Relaxed point defects in Y3BiS6 (P21/m)

Each is one defect in a periodic cell, named by the atoms that it adds and removes. Nearby atoms may have rearranged, and its site needn't be the most stable one. Unless it was free, the lattice is the bulk crystal's, which may come from another functional.

W in place of one Bi atom (Bi5S36WY18, charge +1, atomic moments summing to 1.8 μB), relaxed in HSE06:
60
Lattice="-11.1569 0 0.0016 3.6921 0 -10.7334 0 -12.0394 0" pbc="T T T"
S 2.31 -8.929 -10.069
S 2.342 -4.868 -10.062
S 2.367 -0.901 -9.991
Y -0.406 -9.081 -9.84
S -3.152 -8.985 -9.815
S -3.103 -5.074 -9.783
Y -0.384 -5.101 -9.84
Y -0.37 -1.029 -9.756
S -3.133 -0.864 -9.485
Y -7.289 -10.89 -8.967
Y -7.33 -6.894 -8.985
Y -7.247 -2.915 -8.942
S -0.689 -7.14 -7.977
S -0.617 -3.112 -7.987
S -1.017 -11.132 -7.948
S -5.869 -4.92 -7.751
S -5.921 -8.884 -7.747
S -5.664 -0.725 -7.667
Bi -3.445 -7.484 -7.55
Bi -3.297 -3.335 -7.328
W -3.437 -11.605 -7.207
S -8.698 -10.938 -6.631
S -8.66 -6.843 -6.609
S -8.597 -2.844 -6.597
S -2.671 -9.535 -6.004
S -2.399 -1.088 -5.751
S -2.261 -5.054 -5.677
Y -0.159 -10.975 -5.369
Y -7.47 -8.891 -5.43
Y 0.014 -6.814 -5.365
Y -7.336 -4.867 -5.382
Y -0.067 -2.911 -5.326
Y -7.386 -0.859 -5.341
S -5.01 -11.245 -5.169
S -5.063 -7.107 -5.024
S -5.086 -3.088 -4.996
S 1.143 -8.929 -4.221
S 1.275 -4.854 -4.124
S 1.203 -0.882 -4.145
Bi -4.114 -9.307 -3.504
Bi -3.981 -5.277 -3.454
Bi -4.103 -1.301 -3.299
S -1.554 -6.926 -3.066
S -1.588 -10.946 -3.001
S -1.566 -2.904 -2.97
S -6.792 -9.175 -2.794
S -6.764 -5.014 -2.713
S -6.789 -1.044 -2.668
Y -0.159 -8.943 -1.819
Y -0.122 -4.915 -1.794
Y -0.148 -0.896 -1.781
S -4.327 -7.082 -0.958
Y -7.045 -7.048 -0.99
S -4.352 -11.091 -0.906
Y -7.063 -3.077 -0.859
S -4.364 -2.976 -0.881
Y -7.067 -11.075 -0.831
S -9.775 -10.93 -0.696
S -9.78 -6.941 -0.71
S -9.757 -2.901 -0.674

W in place of one Bi atom (Bi5S36WY18, atomic moments summing to 2.6 μB), loosely relaxed in HSE06:
60
Lattice="-11.1569 0 0.0016 3.6921 0 -10.7334 0 -12.0394 0" pbc="T T T"
S 2.273 -8.957 -10.049
S 2.323 -4.912 -10.048
S 2.324 -0.913 -9.999
Y -0.399 -5.072 -9.866
Y -0.47 -9.093 -9.829
S -3.183 -8.988 -9.815
S -3.124 -5.041 -9.797
Y -0.409 -1.026 -9.754
S -3.183 -0.98 -9.661
Y -7.322 -10.896 -8.947
Y -7.352 -6.939 -8.942
Y -7.31 -2.942 -8.945
S -0.676 -7.093 -8.011
S -0.649 -3.115 -7.984
S -1.13 -11.157 -7.917
S -5.938 -8.908 -7.722
S -5.91 -4.932 -7.738
S -5.801 -0.863 -7.729
Bi -3.361 -7.398 -7.439
W -3.496 -0.01 -7.407
Bi -3.331 -3.392 -7.341
S -8.714 -10.958 -6.608
S -8.718 -6.885 -6.588
S -8.641 -2.872 -6.575
S -2.218 -8.899 -5.656
S -2.316 -5.102 -5.671
S -2.32 -1.174 -5.7
Y -0.199 -10.996 -5.365
Y -7.477 -8.898 -5.414
Y -7.393 -4.907 -5.38
Y -7.388 -0.883 -5.359
S -4.829 -11.207 -5.255
Y -0.117 -6.968 -5.32
Y -0.078 -2.964 -5.313
S -5.111 -7.069 -5.023
S -5.106 -3.071 -5
S 1.159 -8.994 -4.161
S 1.221 -4.947 -4.127
S 1.188 -0.91 -4.141
Bi -3.946 -9.212 -3.588
Bi -4.066 -5.219 -3.416
Bi -4.061 -1.188 -3.397
S -1.608 -10.958 -2.978
S -1.56 -2.934 -2.951
S -1.578 -6.916 -2.919
S -6.773 -9.135 -2.802
S -6.798 -5.02 -2.722
S -6.77 -1.005 -2.716
Y -0.149 -8.947 -1.778
Y -0.118 -4.935 -1.776
Y -0.15 -0.928 -1.772
Y -7.06 -7.07 -0.972
S -4.357 -11.103 -0.877
Y -7.062 -11.017 -0.895
S -4.357 -7.07 -0.944
Y -7.057 -3.042 -0.883
S -4.361 -2.982 -0.894
S -9.788 -10.961 -0.669
S -9.784 -6.959 -0.662
S -9.765 -2.912 -0.656

W in place of one Bi atom (Bi5S36WY18, charge -1, atomic moments summing to 1.8 μB), relaxed in HSE06:
60
Lattice="-11.1569 0 0.0016 3.6921 0 -10.7334 0 -12.0394 0" pbc="T T T"
S 2.284 -4.937 -10.058
S 2.239 -8.976 -10.043
S 2.309 -0.928 -9.998
S -3.201 -8.982 -9.86
S -3.14 -5.088 -9.873
Y -0.449 -5.071 -9.882
Y -0.524 -9.102 -9.827
Y -0.429 -1.031 -9.765
S -3.214 -0.975 -9.731
Y -7.339 -10.888 -8.941
Y -7.378 -6.955 -8.93
Y -7.347 -2.983 -8.942
S -0.647 -7.08 -8
S -0.674 -3.078 -7.981
S -1.163 -11.21 -7.909
S -5.972 -4.96 -7.758
S -5.832 -0.88 -7.756
S -5.985 -8.914 -7.722
Bi -3.293 -7.168 -7.364
Bi -3.38 -2.987 -7.403
W -3.478 -0.177 -7.385
S -8.734 -10.989 -6.6
S -8.751 -6.893 -6.572
S -8.652 -2.881 -6.558
S -2.211 -8.877 -5.676
S -2.256 -5.143 -5.67
S -2.198 -1.082 -5.551
Y -7.502 -8.909 -5.44
Y -7.386 -4.925 -5.394
Y -7.379 -0.896 -5.356
S -4.794 -11.27 -5.271
Y -0.221 -11.011 -5.346
Y -0.135 -6.97 -5.273
Y -0.093 -2.975 -5.301
S -5.085 -7.054 -5.038
S -5.047 -3.032 -5.02
S 1.157 -9.014 -4.134
S 1.227 -4.951 -4.104
S 1.195 -0.923 -4.119
Bi -3.909 -9.184 -3.616
Bi -3.933 -5.18 -3.515
Bi -4.054 -1.142 -3.379
S -1.606 -10.956 -2.932
S -6.751 -9.149 -2.859
S -1.575 -6.951 -2.856
S -1.557 -2.977 -2.922
S -6.763 -5.02 -2.77
S -6.769 -1.008 -2.725
Y -0.102 -4.961 -1.751
Y -0.15 -0.951 -1.759
Y -0.141 -8.966 -1.749
Y -7.034 -7.069 -1.007
S -4.361 -11.108 -0.883
Y -7.065 -10.99 -0.912
S -4.341 -7.104 -0.933
Y -7.054 -3.084 -0.916
S -4.366 -2.983 -0.889
S -9.794 -10.99 -0.657
S -9.78 -6.982 -0.644
S -9.769 -2.927 -0.637

W in place of one Bi atom (Bi5S36WY18, charge -2, atomic moments summing to 0.9 μB), loosely relaxed in HSE06:
60
Lattice="-11.1569 0 0.0016 3.6921 0 -10.7334 0 -12.0394 0" pbc="T T T"
S 2.282 -4.938 -10.062
S 2.219 -8.96 -10.046
S 2.285 -0.925 -10.022
S -3.214 -8.991 -9.87
S -3.152 -5.091 -9.859
Y -0.463 -5.058 -9.86
Y -0.544 -9.112 -9.828
S -3.234 -0.951 -9.784
Y -0.469 -1.049 -9.737
Y -7.364 -10.89 -8.954
Y -7.372 -6.942 -8.932
Y -7.356 -2.961 -8.939
S -0.628 -7.085 -7.985
S -0.579 -3.091 -7.986
S -1.148 -11.188 -7.924
S -5.979 -4.949 -7.755
S -5.889 -0.853 -7.806
S -6.019 -8.917 -7.727
W -3.502 -0.121 -7.411
Bi -3.251 -7.088 -7.338
Bi -3.391 -2.811 -7.299
S -8.744 -10.996 -6.6
S -8.755 -6.882 -6.568
S -8.629 -2.881 -6.536
S -2.21 -8.882 -5.677
S -2.228 -5.206 -5.626
S -2.218 -1.093 -5.588
Y -7.525 -8.91 -5.454
Y -0.227 -11.019 -5.369
Y -7.369 -4.923 -5.386
Y -7.34 -0.891 -5.366
S -4.775 -11.329 -5.327
Y -0.136 -6.977 -5.252
Y -0.084 -2.97 -5.32
S -5.096 -7.067 -5.037
S -5.049 -3.043 -4.972
S 1.148 -9.031 -4.127
S 1.233 -4.951 -4.098
S 1.197 -0.923 -4.126
Bi -3.952 -9.255 -3.674
Bi -3.932 -5.231 -3.476
Bi -3.997 -1.176 -3.378
S -1.604 -10.983 -2.95
S -6.762 -9.147 -2.883
S -1.55 -2.988 -2.934
S -1.562 -6.95 -2.824
S -6.765 -5.026 -2.761
S -6.762 -1.007 -2.73
Y -0.143 -0.954 -1.764
Y -0.159 -8.975 -1.744
Y -0.09 -4.965 -1.738
Y -7.017 -7.061 -0.986
S -4.36 -11.105 -0.881
Y -7.06 -10.994 -0.926
S -4.333 -7.095 -0.932
Y -7.034 -3.064 -0.895
S -4.356 -3.011 -0.873
S -9.801 -10.984 -0.666
S -9.772 -6.998 -0.651
S -9.765 -2.928 -0.639

W in place of one Bi atom (Bi5S36WY18, charge -3), loosely relaxed in HSE06:
60
Lattice="-11.1569 0 0.0016 3.6921 0 -10.7334 0 -12.0394 0" pbc="T T T"
S 2.287 -4.964 -10.074
S 2.217 -8.973 -10.047
S 2.262 -0.936 -10.047
S -3.215 -8.976 -9.856
Y -0.546 -9.087 -9.806
S -3.15 -5.01 -9.849
Y -0.463 -5.015 -9.825
S -3.249 -0.939 -9.81
Y -0.501 -1.019 -9.737
Y -7.374 -10.917 -8.962
Y -7.372 -2.979 -8.965
Y -7.376 -6.96 -8.925
S -0.625 -7.067 -7.955
S -0.553 -3.051 -7.972
S -1.163 -11.146 -7.929
S -5.892 -0.916 -7.938
S -5.979 -4.963 -7.777
S -6.015 -8.941 -7.74
W -3.514 -0.17 -7.42
Bi -3.242 -7.127 -7.25
Bi -3.391 -2.848 -7.284
S -8.723 -11.013 -6.596
S -8.733 -6.921 -6.55
S -8.615 -2.919 -6.548
S -2.239 -8.893 -5.597
S -2.222 -5.228 -5.593
S -2.198 -1.149 -5.614
S -4.751 -11.502 -5.532
Y -0.266 -11.03 -5.376
Y -7.477 -8.936 -5.441
Y -7.333 -4.95 -5.391
Y -7.276 -0.926 -5.446
Y -0.066 -2.991 -5.309
Y -0.13 -6.999 -5.224
S -5.125 -7.033 -5.019
S -5.051 -3.058 -4.96
S 1.202 -0.933 -4.152
S 1.146 -9.071 -4.133
S 1.267 -4.971 -4.106
Bi -4.072 -9.214 -3.593
Bi -3.947 -5.204 -3.453
Bi -3.994 -1.054 -3.436
S -1.61 -11.021 -2.951
S -1.527 -3.009 -2.933
S -6.835 -9.057 -2.82
S -1.514 -6.916 -2.79
S -6.741 -0.935 -2.781
S -6.766 -5.004 -2.745
Y -0.184 -8.984 -1.761
Y -0.14 -0.963 -1.789
Y -0.055 -4.963 -1.744
S -4.373 -11.063 -0.883
Y -7.072 -10.957 -0.922
Y -7.031 -7.006 -0.93
S -4.353 -7.031 -0.853
Y -7.012 -3.014 -0.918
S -4.347 -2.992 -0.855
S -9.811 -10.985 -0.674
S -9.775 -7.021 -0.631
S -9.747 -2.924 -0.649

V in place of one Bi atom (Bi5S36VY18, charge +2), loosely relaxed in r2SCAN:
60
Lattice="-11.1569 0 0.0016 3.6921 0 -10.7334 0 -12.0394 0" pbc="T T T"
S 2.32 -8.967 -10.083
S 2.336 -4.868 -10.064
S 2.363 -0.895 -9.994
Y -0.39 -9.041 -9.864
S -3.142 -8.95 -9.838
S -3.101 -5.071 -9.76
Y -0.361 -5.105 -9.792
Y -0.351 -0.988 -9.703
S -3.125 -0.832 -9.413
Y -7.256 -10.914 -8.984
Y -7.352 -6.926 -9.014
Y -7.284 -2.914 -8.954
S -0.999 -11.058 -7.956
S -0.656 -7.148 -7.98
S -0.636 -3.066 -7.969
S -5.908 -8.884 -7.781
S -5.851 -4.933 -7.77
S -5.619 -0.737 -7.633
Bi -3.492 -7.538 -7.521
Bi -3.439 -3.48 -7.49
V -3.363 -11.695 -7.104
S -8.686 -10.939 -6.665
S -8.624 -6.842 -6.613
S -8.59 -2.873 -6.6
S -2.652 -9.563 -5.976
S -2.429 -1.031 -5.846
S -2.242 -5.035 -5.725
Y -0.088 -10.905 -5.39
Y -7.423 -8.901 -5.434
Y 0.037 -6.832 -5.384
Y -7.298 -4.873 -5.352
Y -7.392 -0.871 -5.354
Y -0.043 -2.979 -5.32
S -5.067 -11.208 -5.148
S -5.062 -7.086 -5.024
S -5.093 -3.024 -4.974
S 1.19 -8.911 -4.206
S 1.162 -0.889 -4.174
S 1.301 -4.885 -4.108
Bi -4.068 -9.31 -3.51
Bi -3.87 -5.231 -3.509
S -1.559 -6.945 -3.086
Bi -4.287 -1.27 -3.077
S -1.595 -10.945 -3.041
S -1.593 -2.936 -2.982
S -6.804 -9.186 -2.783
S -6.757 -4.978 -2.692
S -6.903 -1.03 -2.635
Y -0.141 -8.95 -1.824
Y -0.117 -4.933 -1.795
Y -0.186 -0.912 -1.801
Y -7.033 -7.064 -1.048
S -4.306 -7.04 -0.951
S -4.357 -11.111 -0.919
Y -7.11 -3.091 -0.857
S -4.391 -2.924 -0.851
Y -7.094 -11.04 -0.785
S -9.783 -10.96 -0.73
S -9.761 -6.949 -0.716
S -9.774 -2.895 -0.674

V in place of one Bi atom (Bi5S36VY18, atomic moments summing to 1.8 μB), loosely relaxed in r2SCAN:
60
Lattice="-11.1569 0 0.0016 3.6921 0 -10.7334 0 -12.0394 0" pbc="T T T"
S 2.294 -5.003 -10.073
S 2.312 -9.036 -10.034
S 2.292 -0.962 -10.037
Y -0.412 -5.024 -9.885
S -3.149 -8.965 -9.781
Y -0.412 -9.027 -9.826
S -3.137 -5.006 -9.783
S -3.163 -1.063 -9.787
Y -0.439 -1 -9.792
Y -7.248 -11.031 -8.955
Y -7.334 -7 -8.962
Y -7.343 -2.989 -8.96
S -0.662 -7.025 -8.027
S -0.663 -3.033 -8.014
S -0.873 -11.026 -7.946
S -5.865 -8.975 -7.762
S -5.876 -4.991 -7.757
S -5.878 -1.023 -7.768
Bi -3.451 -7.231 -7.455
Bi -3.432 -3.046 -7.48
V -3.105 -11.134 -6.81
S -8.667 -11.009 -6.626
S -8.669 -6.999 -6.598
S -8.686 -3.003 -6.6
S -2.331 -5.016 -5.787
S -2.306 -0.98 -5.773
S -2.35 -9.098 -5.728
Y -7.372 -9 -5.411
Y -0.085 -7.008 -5.365
Y -7.367 -4.994 -5.386
Y -7.377 -0.994 -5.443
Y -0.021 -11.033 -5.326
Y -0.095 -3.024 -5.344
S -5.005 -11.055 -5.108
S -5.093 -7.058 -5.024
S -5.109 -2.994 -5.02
S 1.215 -5.016 -4.151
S 1.223 -8.998 -4.139
S 1.222 -1.02 -4.134
Bi -3.905 -5.051 -3.53
Bi -4.092 -9.075 -3.378
Bi -4.219 -1.072 -3.248
S -1.563 -11.01 -2.987
S -1.582 -7 -3.003
S -1.589 -3.021 -2.993
S -6.782 -5.015 -2.752
S -6.799 -9.092 -2.744
S -6.841 -0.958 -2.746
Y -0.154 -9.024 -1.782
Y -0.121 -5.004 -1.79
Y -0.182 -0.989 -1.79
S -4.319 -7.05 -0.957
S -4.342 -2.94 -0.986
S -4.349 -11.058 -0.935
Y -7.046 -7.011 -0.949
Y -7.08 -3.03 -0.922
Y -7.078 -11.032 -0.793
S -9.774 -11.037 -0.704
S -9.77 -7.021 -0.688
S -9.787 -2.98 -0.69

V in place of one Bi atom (Bi5S36VY18, charge -2, atomic moments summing to 3.2 μB), relaxed in r2SCAN:
60
Lattice="-11.1569 0 0.0016 3.6921 0 -10.7334 0 -12.0394 0" pbc="T T T"
S 2.284 -9.05 -10.064
S 2.272 -5.019 -10.075
S 2.293 -0.982 -10.059
Y -0.445 -5.022 -9.892
Y -0.446 -9.054 -9.831
S -3.151 -8.994 -9.842
S -3.15 -5.021 -9.835
S -3.152 -1.045 -9.84
Y -0.438 -0.994 -9.83
Y -7.35 -7.025 -8.951
Y -7.347 -3.014 -8.95
Y -7.271 -11.032 -8.944
S -0.719 -11.042 -8.004
S -0.639 -7.015 -8.03
S -0.636 -3.025 -8.026
S -5.935 -8.996 -7.772
S -5.944 -5.02 -7.775
S -5.932 -1.037 -7.769
Bi -3.327 -7.15 -7.315
Bi -3.325 -2.902 -7.343
V -2.979 -11.039 -6.776
S -8.661 -11.036 -6.599
S -8.716 -7.024 -6.598
S -8.714 -3.003 -6.595
S -2.278 -8.977 -5.706
S -2.33 -4.999 -5.737
S -2.281 -1.074 -5.708
Y -0.074 -11.045 -5.365
Y -7.381 -9.012 -5.428
Y -7.407 -5.014 -5.434
Y -7.38 -1.012 -5.422
Y -0.139 -7.028 -5.332
Y -0.133 -3.02 -5.325
S -4.952 -11.038 -5.111
S -5.127 -7.04 -5.019
S -5.13 -3.005 -5.026
S 1.21 -9.026 -4.141
S 1.202 -5.025 -4.14
S 1.213 -1.017 -4.139
Bi -4.086 -9.05 -3.408
Bi -4.087 -5.012 -3.425
Bi -4.091 -0.985 -3.411
S -1.572 -11.04 -2.99
S -1.578 -7.013 -2.944
S -1.578 -3.024 -2.941
S -6.801 -9.069 -2.771
S -6.814 -5.02 -2.784
S -6.801 -0.971 -2.76
Y -0.155 -9.032 -1.788
Y -0.137 -5.017 -1.783
Y -0.155 -1.009 -1.789
S -4.332 -11.047 -0.964
S -4.341 -7.029 -0.983
S -4.341 -3.007 -0.984
Y -7.059 -11.034 -0.853
Y -7.059 -7.027 -0.917
Y -7.06 -3.017 -0.917
S -9.774 -11.043 -0.7
S -9.779 -7.034 -0.683
S -9.777 -3.002 -0.68

V in place of one Bi atom (Bi5S36VY18, charge -1, atomic moments summing to 2.6 μB), loosely relaxed in r2SCAN:
60
Lattice="-11.1569 0 0.0016 3.6921 0 -10.7334 0 -12.0394 0" pbc="T T T"
S 2.279 -5.006 -10.066
S 2.312 -9.038 -10.042
S 2.31 -0.98 -10.043
Y -0.434 -5.029 -9.891
Y -0.416 -9.053 -9.823
S -3.149 -8.982 -9.783
S -3.149 -5.02 -9.794
S -3.147 -1.063 -9.788
Y -0.421 -0.996 -9.826
Y -7.34 -7.002 -8.954
Y -7.251 -11.032 -8.945
Y -7.334 -3.01 -8.948
S -0.774 -11.046 -7.99
S -0.658 -7.024 -8.021
S -0.648 -3.031 -8.021
S -5.887 -8.978 -7.753
S -5.906 -5.01 -7.759
S -5.89 -1.031 -7.757
Bi -3.404 -7.161 -7.418
Bi -3.371 -2.941 -7.402
V -3.108 -11.052 -6.915
S -8.657 -11.021 -6.61
S -8.696 -7.016 -6.594
S -8.696 -2.996 -6.592
S -2.344 -5.014 -5.754
S -2.325 -9.024 -5.725
S -2.314 -1.026 -5.719
Y -0.078 -11.039 -5.367
Y -7.384 -9.009 -5.401
Y -7.394 -5.003 -5.408
Y -7.379 -0.997 -5.408
Y -0.118 -7.021 -5.345
Y -0.118 -3.007 -5.338
S -5.005 -11.052 -5.114
S -5.115 -7.042 -5.023
S -5.118 -3.01 -5.027
S 1.2 -9.021 -4.146
S 1.196 -5.014 -4.147
S 1.206 -1.004 -4.143
Bi -4.004 -5.048 -3.464
Bi -4.094 -9.082 -3.409
Bi -4.087 -1.025 -3.414
S -1.587 -11.03 -2.998
S -1.584 -7.002 -2.966
S -1.578 -3.02 -2.958
S -6.804 -5.027 -2.768
S -6.808 -9.076 -2.736
S -6.804 -0.974 -2.741
Y -0.161 -9.032 -1.787
Y -0.127 -5.012 -1.775
Y -0.159 -0.992 -1.787
S -4.338 -11.04 -0.951
S -4.33 -7.055 -0.967
S -4.33 -2.994 -0.964
Y -7.048 -7.014 -0.92
Y -7.05 -3.029 -0.923
Y -7.056 -11.048 -0.823
S -9.766 -11.031 -0.701
S -9.774 -7.039 -0.688
S -9.775 -2.987 -0.685

V in place of one Bi atom (Bi5S36VY18, charge +1, atomic moments summing to 2.6 μB), relaxed in r2SCAN:
60
Lattice="-11.1569 0 0.0016 3.6921 0 -10.7334 0 -12.0394 0" pbc="T T T"
S 2.258 -8.999 -10.064
S 2.255 -4.848 -10.06
S 2.361 -0.95 -10.081
Y -0.336 -1.12 -9.94
S -3.164 -5.014 -9.787
S -3.062 -1.091 -9.843
S -3.215 -9.261 -9.65
Y -0.447 -9.124 -9.664
Y -0.459 -5.126 -9.717
Y -7.298 -11.001 -8.963
Y -7.509 -6.891 -8.993
Y -7.222 -2.901 -8.95
S -0.54 -11.223 -8.026
S -0.619 -3.062 -8.035
V -3.005 -11.479 -7.944
S -6.083 -8.842 -7.766
S -0.822 -7.209 -7.834
S -5.894 -5.018 -7.768
S -5.777 -0.859 -7.75
Bi -3.361 -3.273 -7.378
Bi -3.879 -7.446 -7.321
S -8.597 -10.929 -6.557
S -8.74 -6.838 -6.57
S -8.646 -2.942 -6.634
S -3.164 -9.868 -6.106
S -2.288 -1.034 -5.939
S -2.272 -4.945 -5.656
Y -0.064 -11.069 -5.382
Y -7.476 -8.834 -5.369
Y -7.343 -4.904 -5.369
Y -0.11 -2.929 -5.377
Y -7.36 -0.977 -5.441
Y -0.056 -6.791 -5.297
S -4.782 -10.636 -5.005
S -5.084 -3.017 -5.038
S -5.147 -7.032 -4.925
S 1.092 -8.948 -4.196
S 1.246 -0.954 -4.169
S 1.237 -4.84 -4.072
Bi -3.606 -0.981 -3.625
Bi -4.034 -4.914 -3.414
S -1.573 -11.037 -3.036
S -1.617 -6.937 -2.988
S -1.591 -2.854 -2.971
Bi -4.254 -8.948 -2.865
S -6.691 -0.943 -2.836
S -6.896 -9.039 -2.679
S -6.799 -5.146 -2.701
Y -0.203 -8.956 -1.797
Y -0.161 -4.94 -1.756
Y -0.032 -0.926 -1.776
S -4.294 -3.173 -0.957
Y -6.986 -3.029 -1.023
Y -7.073 -11.142 -0.906
S -4.325 -10.981 -0.95
Y -7.144 -7.058 -0.754
S -4.413 -7.122 -0.808
S -9.771 -10.913 -0.709
S -9.843 -6.972 -0.669
S -9.722 -2.971 -0.705

V in place of one Bi atom (Bi5S36VY18, charge +3, atomic moments summing to 0.7 μB), loosely relaxed in r2SCAN:
60
Lattice="-11.1569 0 0.0016 3.6921 0 -10.7334 0 -12.0394 0" pbc="T T T"
S 2.321 -8.972 -10.092
S 2.285 -4.922 -10.117
S 2.383 -0.899 -9.975
Y -0.395 -9.042 -9.872
S -3.137 -8.949 -9.834
S -3.138 -5.055 -9.777
Y -0.416 -5.094 -9.809
Y -0.278 -0.998 -9.685
S -3.25 -0.6 -9.16
Y -7.247 -10.871 -9.001
Y -7.348 -6.938 -9.029
Y -7.391 -3.031 -9.011
S -0.669 -7.133 -8.004
S -0.67 -3.058 -7.981
S -0.974 -11.063 -7.941
S -5.904 -8.867 -7.794
S -5.864 -4.923 -7.788
S -5.355 -0.605 -7.713
Bi -3.479 -7.514 -7.522
Bi -3.455 -3.478 -7.443
V -3.285 -11.601 -6.996
S -8.626 -10.997 -6.655
S -8.632 -6.864 -6.637
S -8.584 -2.834 -6.615
S -2.59 -9.5 -5.92
S -2.264 -5.042 -5.734
S -2.373 -0.993 -5.748
Y -0.069 -10.936 -5.365
Y -7.409 -8.914 -5.446
Y 0.038 -6.856 -5.413
Y -7.319 -4.879 -5.407
Y -0.064 -2.964 -5.336
Y -7.409 -0.901 -5.262
S -5.063 -11.192 -5.154
S -5.041 -7.113 -5.038
S -5.131 -2.991 -4.993
S 1.203 -8.92 -4.214
S 1.284 -4.882 -4.144
S 1.185 -0.917 -4.142
Bi -4.072 -9.287 -3.502
Bi -3.86 -5.285 -3.497
S -1.571 -6.951 -3.111
Bi -4.252 -1.289 -3.092
S -1.599 -10.955 -3.015
S -1.614 -2.939 -2.979
S -6.804 -9.188 -2.784
S -6.762 -5.081 -2.769
S -6.893 -1.032 -2.588
Y -0.139 -8.962 -1.84
Y -0.114 -4.943 -1.83
Y -0.191 -0.915 -1.799
Y -7.049 -7.088 -1.03
S -4.312 -7.043 -0.971
Y -7.147 -3.225 -1.01
S -4.382 -11.156 -0.871
Y -7.108 -10.999 -0.81
S -4.457 -2.892 -0.833
S -9.783 -10.968 -0.731
S -9.773 -6.952 -0.738
S -9.781 -2.898 -0.658

V in place of one Bi atom (Bi5S36VY18, charge +2), loosely relaxed in HSE06:
60
Lattice="-11.1569 0 0.0016 3.6921 0 -10.7334 0 -12.0394 0" pbc="T T T"
S 2.323 -8.949 -10.08
S 2.336 -4.855 -10.061
S 2.365 -0.888 -9.998
Y -0.392 -9.049 -9.864
S -3.138 -8.947 -9.842
S -3.094 -5.069 -9.758
Y -0.358 -5.114 -9.783
Y -0.362 -0.985 -9.689
S -3.129 -0.824 -9.407
Y -7.262 -10.905 -8.988
Y -7.352 -6.907 -9.014
Y -7.278 -2.899 -8.953
S -0.657 -7.156 -7.98
S -0.64 -3.077 -7.966
S -1.031 -11.074 -7.943
S -5.922 -8.867 -7.78
S -5.852 -4.918 -7.755
S -5.622 -0.719 -7.636
Bi -3.486 -7.603 -7.527
Bi -3.421 -3.538 -7.508
V -3.378 -11.713 -7.102
S -8.682 -10.925 -6.659
S -8.611 -6.829 -6.605
S -8.58 -2.863 -6.595
S -2.674 -9.601 -5.986
S -2.467 -1.019 -5.869
S -2.237 -5.043 -5.725
Y -0.082 -10.892 -5.388
Y -7.423 -8.895 -5.433
Y 0.052 -6.819 -5.385
Y -7.385 -0.855 -5.362
Y -7.297 -4.858 -5.346
Y -0.022 -2.974 -5.318
S -5.069 -11.204 -5.172
S -5.054 -7.106 -5.013
S -5.086 -3.038 -4.957
S 1.193 -8.897 -4.208
S 1.164 -0.878 -4.189
S 1.307 -4.876 -4.108
Bi -4.104 -9.34 -3.513
Bi -3.868 -5.263 -3.527
S -1.577 -10.93 -3.053
S -1.541 -6.925 -3.093
Bi -4.308 -1.326 -3.061
S -1.575 -2.925 -2.998
S -6.797 -9.194 -2.781
S -6.748 -4.984 -2.686
S -6.901 -1.037 -2.633
Y -0.144 -8.942 -1.825
Y -0.116 -4.917 -1.791
Y -0.185 -0.896 -1.814
Y -7.029 -7.066 -1.053
S -4.362 -11.117 -0.906
S -4.31 -7.042 -0.935
Y -7.117 -3.097 -0.858
Y -7.086 -11.05 -0.776
S -4.402 -2.914 -0.848
S -9.782 -10.95 -0.728
S -9.762 -6.94 -0.717
S -9.776 -2.879 -0.677

V in place of one Bi atom (Bi5S36VY18, charge +1, atomic moments summing to 2.6 μB), loosely relaxed in HSE06:
60
Lattice="-11.1569 0 0.0016 3.6921 0 -10.7334 0 -12.0394 0" pbc="T T T"
S 2.255 -8.999 -10.069
S 2.258 -4.85 -10.062
S 2.376 -0.959 -10.084
S -3.063 -1.077 -9.869
Y -0.339 -1.1 -9.936
S -3.155 -4.988 -9.8
S -3.219 -9.241 -9.67
Y -0.463 -5.111 -9.725
Y -0.46 -9.104 -9.645
Y -7.317 -11.001 -8.963
Y -7.516 -6.891 -8.991
Y -7.214 -2.92 -8.947
V -3.051 -11.508 -7.952
S -0.578 -11.217 -8.023
S -0.633 -3.047 -8.033
S -6.093 -8.844 -7.753
S -0.82 -7.174 -7.841
S -5.896 -5.036 -7.766
S -5.79 -0.853 -7.75
Bi -3.325 -3.302 -7.378
Bi -3.898 -7.47 -7.305
S -8.735 -6.85 -6.56
S -8.64 -2.948 -6.633
S -8.598 -10.939 -6.549
S -3.177 -9.866 -6.108
S -2.283 -1.045 -5.939
S -2.261 -4.934 -5.643
Y -0.056 -11.082 -5.379
Y -7.48 -8.84 -5.367
Y -7.341 -4.914 -5.383
Y -0.108 -2.938 -5.371
Y -7.37 -0.986 -5.436
Y -0.048 -6.799 -5.297
S -4.753 -10.614 -5
S -5.069 -3.027 -5.034
S -5.152 -7.027 -4.924
S 1.092 -8.962 -4.203
S 1.25 -0.968 -4.179
S 1.236 -4.845 -4.077
Bi -3.571 -1.004 -3.634
Bi -4.073 -4.914 -3.422
S -1.56 -11.057 -3.041
S -1.594 -6.937 -2.988
S -1.589 -2.845 -2.977
Bi -4.267 -8.958 -2.848
S -6.685 -0.934 -2.835
S -6.885 -9.018 -2.683
S -6.787 -5.14 -2.713
Y -0.197 -8.96 -1.8
Y -0.156 -4.947 -1.756
Y -0.018 -0.93 -1.782
Y -6.98 -3.021 -1.036
Y -7.071 -11.124 -0.923
S -4.333 -10.953 -0.937
S -4.297 -3.154 -0.946
S -4.417 -7.116 -0.8
S -9.776 -10.921 -0.696
Y -7.139 -7.053 -0.739
S -9.85 -6.976 -0.663
S -9.724 -2.97 -0.704
